Relaxed surfaces of TlInCl6 (P312)

Miller indices refer to the conventional cell with roughly a = 6.5 Å, c = 6.0 Å. A slab's termination, or an adsorbate's site, needn't be the most stable one. Unless it was free, the lattice is the bulk crystal's, which may come from another functional.

A (0001) slab (18 Cl, 3 In and 3 Tl atoms), relaxed in r2SCAN+rVV10:
24
Lattice="6.4703 0 0 -3.2352 5.6035 0 0 0 29.2868" pbc="T T F"
Cl 4.199 0.05 7.173
Cl 1.179 1.942 7.173
Cl 4.328 3.612 7.173
In 3.235 1.868 8.644
Tl 0 3.736 8.644
Cl 2.24 0.05 10.1
Cl 5.307 1.915 10.1
Cl 2.159 3.638 10.1
Cl 4.227 0.05 13.186
Cl 1.165 1.917 13.186
Cl 4.313 3.636 13.186
In 3.235 1.868 14.643
Tl 0 3.736 14.643
Cl 2.243 0.05 16.101
Cl 5.305 1.917 16.101
Cl 2.157 3.636 16.101
Cl 4.23 0.05 19.187
Cl 1.164 1.915 19.187
Cl 4.311 3.638 19.187
In 3.235 1.868 20.643
Tl 0 3.736 20.643
Cl 2.271 0.05 22.114
Cl 5.292 1.942 22.114
Cl 2.143 3.612 22.114

A (10-12) slab (24 Cl, 4 In and 4 Tl atoms), relaxed in r2SCAN+rVV10 with the first 12 atoms held:
32
Lattice="6.4703 0 0 0 12.7052 0 0 0 24.8914" pbc="T T F"
Cl 2.157 9.534 10.722
Cl 1.078 3.217 10.791
Cl 5.305 8.018 11.532
Cl 4.4 1.701 11.6
Tl 3.235 3.992 12.029
Cl 2.243 6.371 12.412
Cl 0.992 0.055 12.48
In 0 2.345 12.909
Cl 5.393 4.591 13.362
Cl 4.313 10.98 13.43
Cl 2.07 3.075 14.172
Cl 1.165 9.464 14.24
Cl 5.594 0.822 6.585
Cl 0.924 10.032 7.178
In 0.431 12.314 8.038
Cl 4.336 8.155 8.155
Cl 1.191 6.679 8.906
Cl 2.412 0.372 8.953
Tl 0.002 8.932 9.392
Cl 4.194 4.988 9.821
Cl 5.489 11.326 9.828
In 3.238 7.282 10.274
Tl 0.001 11.758 14.665
Cl 5.512 1.446 15.069
Cl 4.239 7.81 15.09
In 3.239 10.095 15.555
Cl 0.809 5.993 15.946
Cl 2.141 12.321 16.04
Cl 5.292 10.862 16.81
Tl 2.822 6.687 16.955
Cl 2.291 9.127 17.699
Cl 4.329 5.75 18.497

A (10-11) slab (18 Cl, 3 In and 3 Tl atoms), relaxed in r2SCAN+rVV10 with the first 8 atoms held:
24
Lattice="6.4703 0 0 3.2352 8.1992 0 0 0 25.8287" pbc="T T F"
Cl 7.548 6.33 11.291
Cl 5.478 1.639 11.81
Tl 3.235 7.463 12.214
Cl 4.4 5.156 12.545
Cl 2.157 0.26 13.283
In 6.47 6.186 13.578
Cl 7.463 3.88 13.908
Cl 8.54 7.284 14.538
Cl 2.866 5.234 7.023
Cl 1.18 1.937 7.27
Cl 4.432 0.99 8.302
Tl 3.262 3.259 8.269
Cl 5.554 4.14 9.265
In 6.526 1.847 9.504
Cl 4.166 7.692 9.802
Cl 2.144 2.898 10.548
Cl 4.244 2.472 15.282
Cl 5.515 6.017 15.912
Tl 6.42 3.621 16.293
Cl 1.018 1.299 16.53
In 3.211 2.212 17.51
Cl 2.073 4.417 17.631
Cl 5.202 3.454 18.552
Cl 3.549 0.284 18.755

A (2-1-12) slab (30 Cl, 5 In and 5 Tl atoms), relaxed in r2SCAN+rVV10:
40
Lattice="8.8143 0 0 0 11.207 0 0 0 23.9802" pbc="T T F"
Cl 0.573 11.194 6.651
Cl 3.521 3.512 6.901
Cl 3.43 7.82 6.913
Cl 8.611 3.471 7.249
Cl 8.662 7.822 7.207
Tl 1.937 1.945 7.709
In 1.882 9.344 7.729
Cl 3.581 11.178 8.18
Cl 6.365 5.527 9.221
Cl 6.236 1.97 9.439
Cl 6.162 9.237 9.5
In 8.062 3.709 9.674
Tl 8.055 7.458 9.668
Cl 0.976 5.538 10.038
Cl 1.064 1.933 10.108
Cl 1.157 9.284 10.08
Cl 4.02 11.134 11.712
Cl 3.9 3.686 11.81
Cl 3.953 7.532 11.758
Tl 5.754 1.858 11.99
In 5.754 9.305 11.99
Cl 7.609 3.686 12.17
Cl 7.556 7.532 12.223
Cl 7.489 11.134 12.268
Cl 1.631 1.933 13.872
Cl 1.719 5.538 13.943
Cl 1.537 9.284 13.9
In 3.447 3.709 14.306
Tl 3.454 7.458 14.312
Cl 5.273 1.97 14.542
Cl 5.347 9.237 14.48
Cl 5.143 5.527 14.759
Cl 7.928 11.178 15.801
Tl 0.758 1.945 16.271
In 0.813 9.344 16.251
Cl 2.898 3.471 16.732
Cl 2.847 7.822 16.774
Cl 7.988 3.512 17.079
Cl 8.079 7.82 17.067
Cl 2.122 11.194 17.33

A (0001) slab (24 Cl, 4 In and 4 Tl atoms), relaxed in r2SCAN+rVV10 with the first 10 atoms held:
32
Lattice="6.4703 0 0 -3.2352 5.6035 0 0 0 35.2724" pbc="T T F"
In 3.235 1.868 14.643
Tl 0 3.736 14.643
Cl 2.243 0.05 16.101
Cl 5.305 1.917 16.101
Cl 2.157 3.636 16.101
Cl 4.228 0.05 19.171
Cl 1.165 1.917 19.171
Cl 4.313 3.636 19.171
In 3.235 1.868 20.629
Tl 0 3.736 20.629
Cl 4.199 0.05 7.173
Cl 1.179 1.942 7.173
Cl 4.328 3.612 7.173
In 3.235 1.868 8.644
Tl 0 3.736 8.644
Cl 2.24 0.05 10.1
Cl 5.307 1.915 10.1
Cl 2.159 3.638 10.1
Cl 4.227 0.05 13.186
Cl 1.165 1.917 13.186
Cl 4.313 3.636 13.186
Cl 2.243 0.05 22.087
Cl 5.305 1.917 22.087
Cl 2.157 3.636 22.087
Cl 4.23 0.05 25.172
Cl 1.164 1.915 25.172
Cl 4.311 3.638 25.172
In 3.235 1.868 26.629
Tl 0 3.736 26.629
Cl 2.271 0.05 28.1
Cl 5.292 1.942 28.1
Cl 2.143 3.612 28.1
